Relaxed point defects in B11BeSi2MgLi (Cmc21)

Each is one defect in a periodic cell, named by the atoms that it adds and removes. Nearby atoms may have rearranged, and its site needn't be the most stable one. Unless it was free, the lattice is the bulk crystal's, which may come from another functional.

Si in place of one Be atom (B66Be5Li6Mg6Si13, charge +2), loosely relaxed in r2SCAN:
96
Lattice="6.1393 0 -8.5306 -3.0696 -5.6627 -8.5306 -3.0696 5.6627 -8.5306" pbc="T T T"
Mg -0.026 -0.838 -22.535
B 1.635 -1.947 -21.041
Be -0.001 1.007 -20.797
Si 0.004 -1.097 -20.184
B 0.989 2.38 -19.895
B 2.073 2.355 -18.451
B 0.98 -3.267 -18.445
Mg -0.068 0.803 -18.379
B 0.001 -1.77 -18.301
Si -3.056 -0.978 -18.075
B -3.067 1.109 -17.507
B 1.564 3.651 -17.355
B -1.443 -1.972 -17.311
B 1.456 -1.962 -17.315
B 1.418 -3.696 -16.775
B 1.628 1.937 -16.768
B -1.635 1.956 -16.756
Si 3.071 4.697 -16.568
Be 0.009 -1.026 -16.542
Si 3.07 -4.452 -15.936
Si -0.006 1.078 -15.932
B 0.001 -3.958 -15.746
Li 3.121 -0.867 -15.668
Li -2.672 -0.761 -15.666
B -3.067 1.708 -15.742
B 3.067 1.709 -15.744
B -0.973 -2.4 -15.631
B 0.994 -2.405 -15.632
B 2.016 3.23 -15.619
B -4.033 -2.372 -14.177
B -2.074 -2.385 -14.171
B 2.077 -2.409 -14.173
B 4.056 -2.404 -14.165
B -1.002 3.272 -14.161
B 0.958 3.285 -14.159
Mg 0.064 -0.824 -14.104
B 3.071 -3.917 -14.001
B -0.005 1.768 -14.034
Si -0.002 -4.685 -13.805
Si -3.069 0.984 -13.802
Si 3.068 0.98 -13.812
B -3.058 -1.103 -13.251
B 3.068 -1.129 -13.248
B -0.007 4.553 -13.236
B -1.61 -3.693 -13.056
B 1.45 1.962 -13.05
B 1.611 -3.713 -13.042
B -4.681 1.951 -13.039
B -1.457 1.965 -13.044
B -1.626 -1.953 -12.506
B 1.63 -1.974 -12.5
B 4.504 -1.972 -12.493
B -1.438 3.701 -12.489
B 1.436 3.698 -12.493
Be 0.001 1.015 -12.286
Si 0.005 -1.093 -11.682
B -3.066 -1.7 -11.498
B 3.065 -1.723 -11.494
B 0.001 3.947 -11.485
Li -0.008 -4.796 -11.416
B 2.08 -3.276 -11.368
B -4.068 -3.247 -11.397
B -2.062 -3.248 -11.388
Li -3.027 0.825 -11.428
Li 3.075 0.878 -11.417
B -0.979 2.383 -11.369
B 0.993 2.391 -11.366
Mg -3.079 -4.68 -9.902
B -0.982 -3.263 -9.918
B 0.984 -3.281 -9.902
Mg 0.055 0.797 -9.86
B -2.08 2.353 -9.915
B 2.084 2.386 -9.909
B -3.072 3.844 -9.851
B 0.005 -1.767 -9.78
Si 3.053 -0.976 -9.553
Si -3.067 -0.982 -9.544
B -3.07 1.101 -8.974
B 3.074 1.109 -8.98
B -1.451 -1.96 -8.789
B 1.447 -1.972 -8.778
B -1.567 3.649 -8.817
B -1.413 -3.696 -8.247
B -1.632 1.936 -8.234
B 1.64 1.955 -8.234
Be -0.004 -1.025 -8.014
Si 0.006 1.084 -7.42
B -0.986 -2.4 -7.105
B 0.98 -2.405 -7.094
Li 2.736 -0.793 -7.132
B -2.014 3.226 -7.085
Mg -0.041 -0.825 -5.582
B 0.005 1.771 -5.515
B -1.452 1.972 -4.532
Be 0.003 1.037 -3.764
Si 0.002 -1.07 -3.163

Si in place of one Be atom (B66Be5Li6Mg6Si13, charge -2), loosely relaxed in r2SCAN:
96
Lattice="6.1393 0 -8.5306 -3.0696 -5.6627 -8.5306 -3.0696 5.6627 -8.5306" pbc="T T T"
Mg -0.042 -0.785 -22.653
B 1.445 1.969 -21.57
Be -0.014 1.025 -20.818
Si 0.006 -1.094 -20.217
B 0.975 2.381 -19.894
B 0.993 -3.27 -18.429
Mg 0.064 0.8 -18.38
B 2.033 2.266 -18.435
B -0.004 -1.762 -18.311
Si -3.075 -0.985 -18.094
B -3.077 1.109 -17.498
B 1.592 3.615 -17.425
B -1.454 -1.961 -17.323
B 1.458 -1.963 -17.316
B 1.431 -3.678 -16.745
B -1.629 1.962 -16.743
B 1.634 1.966 -16.706
Si 3.078 4.755 -16.611
Be -0.002 -1.011 -16.55
Si 3.074 -4.496 -15.9
Si 0.001 1.084 -15.939
B 3.075 1.62 -15.784
B 0.006 -3.94 -15.745
Li 3.07 -0.866 -15.68
Li -3.047 -0.833 -15.658
B -3.065 1.715 -15.738
B -0.999 -2.374 -15.643
B 0.987 -2.373 -15.63
B 2.004 3.326 -15.629
B -4.027 -2.386 -14.183
B -2.077 -2.391 -14.171
B 2.073 -2.375 -14.154
B -0.99 3.263 -14.169
B 0.963 3.287 -14.18
B 4.059 -2.377 -14.147
Mg -0.01 -0.812 -14.113
B 3.066 -3.851 -14.002
B 0.005 1.747 -14.03
Si 0.012 -4.691 -13.818
Si -3.072 0.98 -13.807
Si 3.075 0.983 -13.838
B -3.053 -1.114 -13.241
B 3.07 -1.106 -13.234
B 0.007 4.544 -13.239
B -1.451 1.954 -13.051
B 1.456 1.963 -13.07
B -1.6 -3.71 -13.044
B 1.618 -3.679 -13.045
B -4.5 -1.952 -12.514
B -1.627 -1.963 -12.498
B 1.626 -1.953 -12.488
B 4.504 -1.954 -12.478
B -1.435 3.69 -12.494
B 1.437 3.69 -12.5
Be 0.011 1.014 -12.288
Si 0.002 -1.083 -11.676
B -3.064 -1.714 -11.495
B 3.065 -1.712 -11.489
B -0.002 3.951 -11.507
Li -0.004 -4.788 -11.409
B -4.063 -3.253 -11.391
B -2.063 -3.252 -11.38
B 2.079 -3.273 -11.36
Li -3.08 0.855 -11.375
Li 3.059 0.9 -11.424
B -0.976 2.359 -11.369
B 1 2.385 -11.374
Mg -3.07 -4.7 -9.861
B -0.989 -3.27 -9.893
B 0.996 -3.291 -9.889
Mg -0.092 0.795 -9.856
B -2.029 2.261 -9.913
B 2.076 2.385 -9.903
B -3.063 3.789 -9.854
B 0.006 -1.768 -9.776
Si 3.07 -0.981 -9.553
Si -3.067 -0.972 -9.544
B -3.074 1.053 -8.997
B 3.084 1.116 -8.974
B -1.581 3.606 -8.888
B -1.449 -1.961 -8.783
B 1.455 -1.963 -8.785
B -1.425 -3.677 -8.21
B -1.627 1.963 -8.172
B 1.638 1.965 -8.222
Be 0.005 -1.016 -8.012
Si 0.013 1.082 -7.408
B -0.986 -2.371 -7.096
B 1.009 -2.391 -7.102
Li 3.075 -0.859 -7.114
B -2.003 3.309 -7.098
Mg 0.021 -0.841 -5.579
B 0.019 1.756 -5.501
B -1.442 1.966 -4.539
Be 0.006 1.024 -3.748
Si 0.006 -1.091 -3.136

Si in place of one Be atom (B66Be5Li6Mg6Si13, charge +1, atomic moments summing to 0.4 μB), loosely relaxed in r2SCAN:
96
Lattice="6.1393 0 -8.5306 -3.0696 -5.6627 -8.5306 -3.0696 5.6627 -8.5306" pbc="T T T"
Mg -0.085 -0.793 -22.592
B 1.629 -1.947 -21.046
Be 0 1.017 -20.806
Si 0.006 -1.094 -20.199
B 0.992 2.374 -19.894
B 2.084 2.315 -18.458
B 0.98 -3.265 -18.437
Mg -0.047 0.802 -18.384
B 0 -1.765 -18.306
Si -3.075 -0.989 -18.077
B -3.08 1.111 -17.501
B 1.588 3.625 -17.365
B -1.449 -1.968 -17.315
B 1.455 -1.964 -17.312
B 1.423 -3.693 -16.758
B 1.633 1.934 -16.764
B -1.639 1.955 -16.753
Si 3.066 4.756 -16.649
Be 0.003 -1.022 -16.544
Si 3.065 -4.476 -15.902
Si -0.006 1.079 -15.939
B 3.072 1.671 -15.755
B -0.002 -3.949 -15.742
Li 3.12 -0.876 -15.671
Li -2.7 -0.754 -15.67
B -3.07 1.714 -15.739
B -0.983 -2.392 -15.634
B 0.989 -2.395 -15.627
B 2.079 3.23 -15.626
B -4.056 -2.373 -14.184
B -2.082 -2.383 -14.173
B 2.077 -2.389 -14.157
B -0.994 3.27 -14.169
B 0.978 3.286 -14.171
B 4.058 -2.383 -14.148
Mg 0.06 -0.824 -14.106
B 3.075 -3.876 -13.999
B 0.006 1.768 -14.043
Si 0.004 -4.678 -13.803
Si -3.075 0.987 -13.805
Si 3.071 0.976 -13.812
B -3.066 -1.103 -13.255
B 3.07 -1.117 -13.231
B -0.001 4.549 -13.244
B -1.612 -3.69 -13.053
B -1.45 1.961 -13.055
B 1.458 1.963 -13.057
B 1.616 -3.697 -13.037
B -4.683 1.967 -13.035
B 1.631 -1.963 -12.485
B 4.508 -1.961 -12.481
B -1.631 -1.95 -12.507
B -1.437 3.695 -12.497
B 1.438 3.695 -12.494
Be 0.011 1.015 -12.294
Si 0.002 -1.086 -11.675
B -3.072 -1.702 -11.498
B 3.07 -1.722 -11.479
B -0.001 3.942 -11.491
Li -0.024 -4.794 -11.408
B 2.08 -3.274 -11.362
B -4.069 -3.246 -11.396
B -2.065 -3.243 -11.387
Li -3.001 0.814 -11.431
Li 3.082 0.872 -11.409
B -0.977 2.367 -11.379
B 0.998 2.386 -11.371
Mg -3.075 -4.654 -9.883
B -0.987 -3.261 -9.906
B 0.982 -3.283 -9.896
Mg 0.023 0.803 -9.859
B -2.08 2.301 -9.922
B 2.085 2.385 -9.908
B -3.058 3.773 -9.878
B 0.004 -1.766 -9.775
Si -3.069 -0.99 -9.54
Si 3.071 -0.987 -9.537
B -3.063 1.061 -8.963
B 3.08 1.111 -8.972
B -1.451 -1.958 -8.781
B 1.45 -1.972 -8.777
B -1.591 3.626 -8.835
B -1.424 -3.687 -8.223
B -1.629 1.935 -8.228
B 1.639 1.96 -8.232
Be 0.003 -1.021 -8.01
Si 0.012 1.083 -7.413
B -0.983 -2.389 -7.097
B 0.986 -2.401 -7.094
Li 2.765 -0.78 -7.125
B -2.074 3.225 -7.087
Mg -0.033 -0.827 -5.576
B 0.003 1.774 -5.513
B -1.452 1.971 -4.531
Be 0.004 1.036 -3.757
Si 0.009 -1.074 -3.151

Si in place of one Be atom (B66Be5Li6Mg6Si13, charge -1, atomic moments summing to 0.4 μB), loosely relaxed in r2SCAN:
96
Lattice="6.1393 0 -8.5306 -3.0696 -5.6627 -8.5306 -3.0696 5.6627 -8.5306" pbc="T T T"
Mg -0.076 -0.81 -22.632
Be -0.008 1.022 -20.815
Si 0.011 -1.094 -20.212
B 0.973 2.39 -19.896
B 0.989 -3.269 -18.436
Mg 0.058 0.809 -18.377
B 2.028 2.296 -18.436
B 0 -1.766 -18.31
Si -3.066 -0.977 -18.096
B -3.071 1.109 -17.498
B 1.571 3.629 -17.421
B -1.45 -1.96 -17.32
B 1.459 -1.965 -17.316
B 1.429 -3.689 -16.76
B -1.628 1.957 -16.749
B 1.632 1.967 -16.711
Be 0.006 -1.014 -16.551
Si 3.075 4.709 -16.554
Si 3.072 -4.501 -15.906
Si 0.002 1.079 -15.937
B 3.069 1.669 -15.773
B 0.001 -3.943 -15.748
Li -2.995 -0.851 -15.663
Li 3.088 -0.84 -15.676
B -3.063 1.713 -15.738
B -0.985 -2.383 -15.641
B 0.991 -2.388 -15.634
B 1.929 3.329 -15.636
B -3.999 -2.389 -14.183
B -2.065 -2.396 -14.162
B 2.075 -2.383 -14.166
B 4.06 -2.382 -14.156
B -1.001 3.262 -14.161
B 0.93 3.28 -14.179
Mg 0.005 -0.816 -14.108
B 3.07 -3.871 -14.008
B -0.008 1.744 -14.025
Si 0.013 -4.693 -13.819
Si -3.074 0.977 -13.799
Si 3.075 0.998 -13.837
B -3.048 -1.116 -13.237
B 3.068 -1.107 -13.245
B -0.001 4.544 -13.233
B 1.449 1.965 -13.068
B -1.594 -3.711 -13.04
B 1.617 -3.69 -13.047
B -4.69 1.967 -13.04
B -1.457 1.952 -13.041
B -4.494 -1.955 -12.516
B -1.621 -1.965 -12.495
B 1.625 -1.957 -12.498
B 4.502 -1.954 -12.484
B -1.439 3.693 -12.486
B 1.433 3.693 -12.504
Be 0.007 1.013 -12.284
Si 0.004 -1.087 -11.677
B -3.061 -1.714 -11.492
B 3.06 -1.708 -11.499
B 0 3.954 -11.503
Li -0.003 -4.786 -11.415
B -4.059 -3.256 -11.391
B -2.061 -3.259 -11.374
B 2.078 -3.271 -11.366
Li -3.058 0.866 -11.374
Li 3.04 0.897 -11.429
B -0.971 2.37 -11.363
B 0.995 2.39 -11.371
Mg -3.077 -4.736 -9.87
B -0.987 -3.269 -9.897
B 0.994 -3.286 -9.892
Mg -0.095 0.798 -9.85
B -2.023 2.283 -9.906
B 2.075 2.387 -9.906
B 0.008 -1.77 -9.774
B -3.063 3.832 -9.835
Si 3.059 -0.974 -9.564
Si -3.065 -0.971 -9.545
B -3.067 1.081 -9.012
B 3.076 1.114 -8.978
B -1.57 3.622 -8.892
B -1.448 -1.962 -8.781
B 1.455 -1.965 -8.78
B -1.424 -3.686 -8.223
B -1.627 1.967 -8.177
B 1.635 1.963 -8.23
Be 0.003 -1.018 -8.013
Si 0.009 1.081 -7.412
B -0.983 -2.384 -7.099
B 0.997 -2.396 -7.099
Li 3.047 -0.871 -7.126
B -1.937 3.314 -7.1
Mg 0.01 -0.839 -5.574
B 0.029 1.75 -5.499
B -1.436 1.967 -4.539
Be 0.01 1.022 -3.752
Si 0.001 -1.088 -3.144

Si in place of one B atom (B65Be6Li6Mg6Si13, charge +1), loosely relaxed in r2SCAN:
96
Lattice="6.1393 0 -8.5306 -3.0696 -5.6627 -8.5306 -3.0696 5.6627 -8.5306" pbc="T T T"
Mg -0.004 -0.825 -22.64
B 1.632 -1.955 -21.022
Be 0 1.004 -20.819
Si -0.005 -1.099 -20.212
B 1.007 2.361 -19.902
B 1.072 -3.215 -18.438
Mg -0.015 0.791 -18.384
B 2.094 2.36 -18.436
B -0.004 -1.769 -18.308
Si -3.087 -0.966 -18.077
B -3.087 1.108 -17.508
B -1.467 -1.925 -17.307
B 1.459 -1.927 -17.301
B 1.636 3.646 -17.307
B -1.648 1.934 -16.757
B 1.644 1.933 -16.758
B 1.502 -3.621 -16.71
Be 3.052 4.64 -16.551
Be -0.004 -1.004 -16.54
Si 3.079 -4.574 -15.939
Si -0.004 1.082 -15.948
B -0.004 -3.874 -15.666
Li -3.069 -0.866 -15.665
Li 3.129 -0.87 -15.662
B -3.08 1.699 -15.745
B 3.075 1.704 -15.743
B -1.004 -2.354 -15.61
B 1 -2.357 -15.604
B 2.085 3.252 -15.629
B -4.066 -2.386 -14.162
B -2.093 -2.372 -14.151
B 2.081 -2.38 -14.156
B 4.058 -2.394 -14.162
B -1.006 3.26 -14.169
B 0.985 3.262 -14.16
Mg -0.014 -0.791 -14.095
B 3.07 -3.9 -14.033
B -0.006 1.76 -14.036
Si -0.008 -4.675 -13.789
Si -3.075 0.97 -13.81
Si 3.069 0.981 -13.81
B -0.013 4.543 -13.251
B -3.072 -1.11 -13.234
B 3.076 -1.123 -13.229
B -1.463 1.958 -13.05
B -1.623 -3.693 -13.039
B 1.617 -3.709 -13.048
B -4.685 1.946 -13.05
B 1.444 1.96 -13.04
B -1.632 -1.957 -12.49
B 1.631 -1.975 -12.492
B 4.512 -1.983 -12.494
B -1.452 3.7 -12.505
B 1.424 3.701 -12.498
Be -0.007 1.02 -12.276
Si 0.01 -1.096 -11.677
B 3.073 -1.765 -11.514
B -3.065 -1.696 -11.485
Li 3.093 0.887 -11.491
B -0.02 3.965 -11.498
Li -0.005 -4.783 -11.404
B -4.024 -3.252 -11.362
B -2.081 -3.26 -11.363
B 2.072 -3.3 -11.375
Li -3.063 0.868 -11.416
B -0.996 2.4 -11.375
B 0.948 2.409 -11.363
Mg -2.944 -4.86 -9.854
B -0.994 -3.267 -9.904
B 0.967 -3.302 -9.903
Mg -0.148 0.803 -9.852
B -2.086 2.389 -9.899
B 1.982 2.453 -9.916
B 0.001 -1.774 -9.776
B -3.074 3.886 -9.777
Si 3.068 -1.215 -9.585
Si -3.06 -0.965 -9.539
Si 3.066 0.966 -8.978
B -3.055 1.107 -8.974
B -1.45 -1.958 -8.781
B 1.429 -2.015 -8.774
B -1.625 3.703 -8.779
B -1.436 -3.697 -8.229
B -1.639 1.968 -8.223
B 1.561 2.042 -8.187
Be 0.012 -1.023 -8.018
Si -0.017 1.092 -7.403
B -0.984 -2.392 -7.099
B 0.981 -2.416 -7.097
Li 3.094 -0.991 -7.116
B -2.085 3.271 -7.095
Mg 0.011 -0.826 -5.576
B -0.006 1.772 -5.495
B -1.455 1.971 -4.505
Be -0.003 1.022 -3.745
Si -0.007 -1.094 -3.146

Si in place of one B atom (B65Be6Li6Mg6Si13, charge -1), loosely relaxed in r2SCAN:
96
Lattice="6.1393 0 -8.5306 -3.0696 -5.6627 -8.5306 -3.0696 5.6627 -8.5306" pbc="T T T"
Mg 0.014 -0.84 -22.636
B 1.642 -1.958 -21.021
Be 0.005 0.99 -20.813
Si -0.007 -1.127 -20.203
B 1.009 2.353 -19.895
B 1.222 -3.252 -18.416
Mg -0.024 0.742 -18.385
B 2.093 2.361 -18.433
B -0.001 -1.811 -18.315
Si -3.092 -0.955 -18.096
B -3.09 1.113 -17.523
B -1.477 -1.927 -17.344
B 1.469 -1.925 -17.335
B 1.633 3.65 -17.312
B -1.646 1.942 -16.773
B 1.641 1.94 -16.764
B 1.522 -3.594 -16.644
Be 3.058 4.641 -16.556
Be -0.001 -1.02 -16.512
Si -0.004 1.069 -15.955
Si 3.091 -4.577 -15.927
B -3.079 1.709 -15.762
B -0.007 -3.891 -15.72
Li -2.953 -0.874 -15.682
Li 3.01 -0.877 -15.672
B 3.075 1.709 -15.744
B -1.103 -2.29 -15.625
B 1.099 -2.303 -15.618
B 2.082 3.258 -15.637
B -4.061 -2.393 -14.167
B -2.122 -2.365 -14.175
B 2.123 -2.387 -14.167
B 4.07 -2.401 -14.159
B -1.009 3.273 -14.191
B 0.979 3.267 -14.171
Mg -0.023 -0.823 -14.146
B -0.014 1.77 -14.05
B 3.095 -3.917 -14.02
Si -0.001 -4.655 -13.83
Si -3.069 0.972 -13.826
Si 3.062 0.987 -13.799
B -0.02 4.561 -13.269
B -3.065 -1.107 -13.24
B 3.087 -1.131 -13.219
B -1.619 -3.684 -13.066
B 1.629 -3.712 -13.063
B -1.471 1.973 -13.07
B -4.671 1.934 -13.04
B 1.427 1.967 -13.042
B -1.625 -1.953 -12.514
B 1.645 -1.977 -12.499
B 4.516 -1.99 -12.489
B -1.47 3.713 -12.53
B 1.408 3.705 -12.502
Be -0.03 1.029 -12.298
Si 0.017 -1.087 -11.7
B 3.079 -1.774 -11.506
B -3.047 -1.672 -11.509
B -0.047 3.99 -11.526
Li -0.067 -4.762 -11.432
B -2.071 -3.253 -11.377
B 2.075 -3.305 -11.381
B -3.965 -3.232 -11.353
Li -3.034 0.876 -11.425
Li 3.136 0.907 -11.445
B -1.012 2.406 -11.391
B 0.88 2.439 -11.366
B -1.004 -3.264 -9.914
B 0.969 -3.297 -9.914
Mg 0.031 0.823 -9.853
B -2.08 2.384 -9.903
B 1.845 2.414 -9.9
Mg -3.132 -4.842 -9.849
B -0.001 -1.77 -9.791
B -3.07 3.881 -9.781
Si 3.073 -1.154 -9.591
Si -3.06 -0.952 -9.558
Si 3.067 1.032 -9.078
B -3.054 1.106 -8.975
B -1.454 -1.953 -8.792
B 1.437 -2.009 -8.789
B -1.619 3.701 -8.785
B -1.441 -3.696 -8.243
B -1.633 1.961 -8.23
B 1.548 2.074 -8.116
Be 0.012 -1.015 -8.033
Si -0.018 1.09 -7.4
B -0.982 -2.387 -7.113
B 0.984 -2.407 -7.118
Li 3.096 -0.91 -7.137
B -2.078 3.269 -7.104
Mg -0.004 -0.822 -5.582
B -0.013 1.753 -5.487
B -1.449 1.969 -4.496
Be 0.009 1.026 -3.752
Si -0.015 -1.085 -3.148

B in place of one Li atom (B67Be6Li5Mg6Si12, charge +2), loosely relaxed in r2SCAN:
96
Lattice="6.1393 0 -8.5306 -3.0696 -5.6627 -8.5306 -3.0696 5.6627 -8.5306" pbc="T T T"
Mg 0.047 -0.79 -22.655
Be 0.026 1.018 -20.833
Si 0.043 -1.092 -20.223
B 0.993 2.394 -19.905
B 1.077 -3.223 -18.456
Mg -0.073 0.831 -18.379
B 2.072 2.408 -18.446
B 0.065 -1.709 -18.315
Si -3.064 -0.969 -18.06
B -3.046 1.112 -17.507
B -1.428 -1.925 -17.316
B 1.485 -1.948 -17.299
B 1.644 3.698 -17.324
B 1.473 -3.683 -16.783
B -1.606 1.968 -16.755
B 1.631 1.979 -16.76
Be 0.036 -1.001 -16.552
Be 3.055 4.672 -16.558
Si 3.092 -4.566 -15.967
Si 0.02 1.092 -15.934
B 0.01 -3.947 -15.765
Li -3.049 -0.838 -15.66
B -3.046 1.717 -15.744
B 3.069 1.724 -15.71
B -0.952 -2.368 -15.64
B 1.016 -2.398 -15.637
Li 3.183 -0.803 -15.642
B 2.08 3.285 -15.618
B -4.044 -2.373 -14.182
B -2.06 -2.377 -14.195
B 2.105 -2.395 -14.195
B 4.077 -2.387 -14.184
B -0.951 3.258 -14.153
B 3.097 -3.899 -14.058
Mg 0.032 -0.817 -14.107
B 0.997 3.284 -14.15
B 0.042 1.75 -14.017
Si 0.024 -4.693 -13.82
Si -3.019 0.981 -13.802
Si 3.106 0.972 -13.719
B -3.039 -1.104 -13.255
B 3.096 -1.119 -13.258
B 0.029 4.534 -13.214
B -1.592 -3.695 -13.081
B 1.641 -3.705 -13.071
B -4.66 1.97 -13.063
B -1.413 1.943 -13.016
B 1.495 1.972 -13.038
B -4.471 -1.957 -12.509
B -1.613 -1.961 -12.528
B 1.675 -1.978 -12.527
B 4.535 -1.968 -12.518
B -1.409 3.68 -12.478
B 1.471 3.694 -12.482
Be 0.087 0.99 -12.189
Si 0.063 -1.162 -11.67
B -3.032 -1.708 -11.507
B 3.102 -1.729 -11.538
B 0.014 3.951 -11.455
Li -0.01 -4.792 -11.421
B -4.008 -3.254 -11.385
B -2.049 -3.26 -11.383
B 2.116 -3.276 -11.385
Li -3.475 0.759 -11.44
B -0.977 2.384 -11.337
B 1.003 2.38 -11.342
B 1.763 0.951 -10.51
Mg -3.088 -4.846 -9.882
B -0.972 -3.289 -9.912
B 1.013 -3.294 -9.905
Mg -0.798 0.472 -9.851
B -2.115 2.424 -9.906
B 2.183 2.486 -9.877
B 0.02 -1.816 -9.785
B -3.078 3.929 -9.794
Si 2.923 -0.851 -9.714
Si -3.065 -0.992 -9.549
B -3.077 1.142 -8.975
B 3.091 1.193 -9.03
B -1.421 -1.971 -8.794
B 1.465 -1.974 -8.8
B -1.626 3.719 -8.781
B -1.411 -3.705 -8.237
B -1.658 2.009 -8.221
B 1.641 2.009 -8.242
Be 0.042 -1.019 -8.031
Si 0.019 1.112 -7.495
Li 3.115 -0.894 -7.202
B -0.959 -2.39 -7.108
B 1.021 -2.392 -7.089
B -2.091 3.29 -7.095
Mg 0.021 -0.781 -5.604
B 0.017 1.78 -5.549
B -1.416 1.987 -4.528
Be 0.021 1.026 -3.781
Si 0.024 -1.089 -3.171

B in place of one Li atom (B67Be6Li5Mg6Si12, charge -2), relaxed in r2SCAN:
96
Lattice="6.1393 0 -8.5306 -3.0696 -5.6627 -8.5306 -3.0696 5.6627 -8.5306" pbc="T T T"
Mg 0.038 -0.758 -22.687
B 1.427 2.007 -21.607
Be -0.015 1.08 -20.839
Si 0.001 -1.024 -20.251
B 0.976 2.448 -19.891
B 1.007 -3.083 -18.499
Mg -0.005 0.836 -18.402
B 2.107 2.348 -18.442
B 0.001 -1.623 -18.314
Si -3.107 -0.961 -18.066
B -3.129 1.088 -17.508
B -1.458 -1.869 -17.32
B 1.454 -1.873 -17.321
B 1.679 3.574 -17.247
B 1.387 -3.635 -16.825
B -1.692 1.884 -16.734
B 1.698 1.89 -16.731
Be 3.077 4.638 -16.582
Be 0.002 -0.962 -16.535
Si 3.032 -4.554 -16.067
Si 0.004 1.094 -15.922
B -0.005 -3.885 -15.772
B 0.99 -2.358 -15.661
B -0.986 -2.347 -15.653
Li -2.974 -0.842 -15.673
Li 3.04 -0.775 -15.665
B -3.118 1.687 -15.735
B 3.118 1.681 -15.703
B 2.13 3.232 -15.606
B -4.047 -2.368 -14.19
B -2.078 -2.361 -14.185
B 2.073 -2.369 -14.214
B 4.041 -2.37 -14.202
B -1.014 3.285 -14.175
B 0.994 3.291 -14.167
B 3.046 -3.88 -14.094
Mg 0.032 -0.794 -14.117
B 0.006 1.795 -14.028
Si 0.007 -4.626 -13.805
Si -3.094 1.003 -13.764
Si 3.076 1.002 -13.691
B 3.066 -1.087 -13.31
B -0.011 4.576 -13.26
B -3.069 -1.091 -13.25
B -1.632 -3.674 -13.059
B 1.617 -3.649 -13.074
B -1.442 1.982 -13.039
B 1.452 2.004 -13.032
B -4.503 -1.936 -12.516
B -1.63 -1.949 -12.516
B 1.625 -1.935 -12.544
B 4.497 -1.949 -12.54
B -1.446 3.718 -12.514
B 1.43 3.738 -12.506
Be 0.013 1.055 -12.256
Si -0.007 -1.092 -11.697
B 3.058 -1.47 -11.563
B -3.052 -1.687 -11.502
B -0.025 3.989 -11.501
Li -0.541 -4.952 -11.407
B -4.024 -3.196 -11.375
B -2.101 -3.247 -11.357
B 2.071 -3.225 -11.37
Li -2.43 0.672 -11.383
B 0.957 2.484 -11.356
B -0.963 2.423 -11.347
B 3.067 -0.024 -10.53
Mg 0.902 0.524 -9.977
Mg 5.231 0.519 -9.991
B 2.054 2.588 -9.966
B -1.011 -3.286 -9.921
B 0.947 -3.326 -9.911
B -2.07 2.374 -9.911
B 0.002 -1.811 -9.791
B -3.074 3.854 -9.793
Si -3.043 -0.964 -9.537
Si 3.077 -1.489 -9.417
B 3.068 1.261 -9.398
B -3.013 1.092 -8.973
B -1.452 -1.98 -8.805
B -1.621 3.681 -8.798
B 1.399 -2.095 -8.724
B 1.673 2.038 -8.293
B -1.46 -3.698 -8.244
B -1.619 1.966 -8.231
Be -0.003 -1.023 -8.051
Si 0.032 1.113 -7.535
B -0.987 -2.388 -7.117
B 0.945 -2.434 -7.075
Li 3.108 -0.79 -7.077
B -2.081 3.272 -7.103
Mg -0.088 -0.742 -5.621
B 0.011 1.786 -5.551
B -1.438 1.999 -4.526
Be -0.005 1.048 -3.749
Si 0.001 -1.095 -3.184

B in place of one Li atom (B67Be6Li5Mg6Si12, charge -1, atomic moments summing to 0.5 μB), loosely relaxed in r2SCAN:
96
Lattice="6.1393 0 -8.5306 -3.0696 -5.6627 -8.5306 -3.0696 5.6627 -8.5306" pbc="T T T"
Mg 0.042 -0.769 -22.682
B 1.428 2.013 -21.598
B 1.633 -1.934 -21.049
Be -0.013 1.082 -20.835
Si 0 -1.029 -20.251
B 0.974 2.451 -19.886
B 0.991 -3.092 -18.505
Mg -0.006 0.821 -18.4
B 2.116 2.344 -18.448
B 0.001 -1.62 -18.314
Si -3.101 -0.964 -18.071
B -3.13 1.085 -17.514
B -1.456 -1.875 -17.323
B 1.454 -1.885 -17.324
B 1.693 3.573 -17.255
B 1.387 -3.643 -16.822
B -1.693 1.883 -16.739
B 1.698 1.885 -16.738
Be 3.079 4.639 -16.581
Be 0.002 -0.967 -16.539
Si 3.038 -4.554 -16.05
Si 0.003 1.097 -15.936
B -0.005 -3.89 -15.764
B -0.98 -2.353 -15.652
B 0.984 -2.363 -15.658
Li -2.984 -0.832 -15.674
Li 3.047 -0.768 -15.674
B -3.118 1.689 -15.733
B 3.118 1.681 -15.708
B 2.129 3.232 -15.61
B -4.049 -2.367 -14.192
B -2.078 -2.36 -14.183
B 2.075 -2.365 -14.214
B 4.038 -2.366 -14.204
B -1.014 3.29 -14.179
B 0.993 3.296 -14.175
B 3.046 -3.873 -14.084
Mg 0.032 -0.789 -14.112
B 0.003 1.798 -14.037
Si 0.01 -4.627 -13.797
Si -3.096 1.006 -13.766
Si 3.076 1.006 -13.706
B 3.065 -1.08 -13.322
B -0.009 4.579 -13.262
B -3.072 -1.09 -13.249
B -1.631 -3.673 -13.055
B 1.617 -3.643 -13.066
B -1.444 1.987 -13.041
B 1.452 2.007 -13.042
B -1.638 -1.947 -12.512
B 1.627 -1.924 -12.542
B 4.496 -1.934 -12.539
B -1.439 3.721 -12.514
B 1.432 3.741 -12.513
Be 0.018 1.059 -12.263
Si -0.006 -1.091 -11.704
B 3.058 -1.473 -11.58
B -3.06 -1.688 -11.5
B -0.018 3.989 -11.502
Li -0.576 -4.971 -11.408
B -4.035 -3.2 -11.38
B -2.107 -3.247 -11.353
B 2.075 -3.22 -11.365
Li -2.416 0.662 -11.391
B 0.966 2.481 -11.366
B -0.959 2.424 -11.35
B 3.059 -0.065 -10.467
Mg 0.804 0.574 -9.954
Mg 5.324 0.564 -9.963
B 2.064 2.585 -9.973
B -1.014 -3.287 -9.923
B 0.941 -3.328 -9.915
B -2.064 2.373 -9.916
B 0 -1.808 -9.795
B -3.071 3.857 -9.798
Si -3.044 -0.969 -9.54
Si 3.081 -1.57 -9.431
B 3.061 1.275 -9.342
B -3.01 1.088 -8.983
B -1.452 -1.98 -8.806
B -1.619 3.682 -8.801
B 1.384 -2.093 -8.73
B 1.674 2.029 -8.292
B -1.46 -3.697 -8.246
B -1.618 1.966 -8.238
Be -0.006 -1.021 -8.05
Si 0.024 1.114 -7.518
B -0.988 -2.389 -7.117
B 0.945 -2.432 -7.077
Li 3.13 -0.772 -7.088
B -2.08 3.271 -7.106
Mg -0.072 -0.747 -5.62
B 0.011 1.789 -5.547
B -1.442 2 -4.531
Be -0.012 1.05 -3.749
Si 0.004 -1.093 -3.185
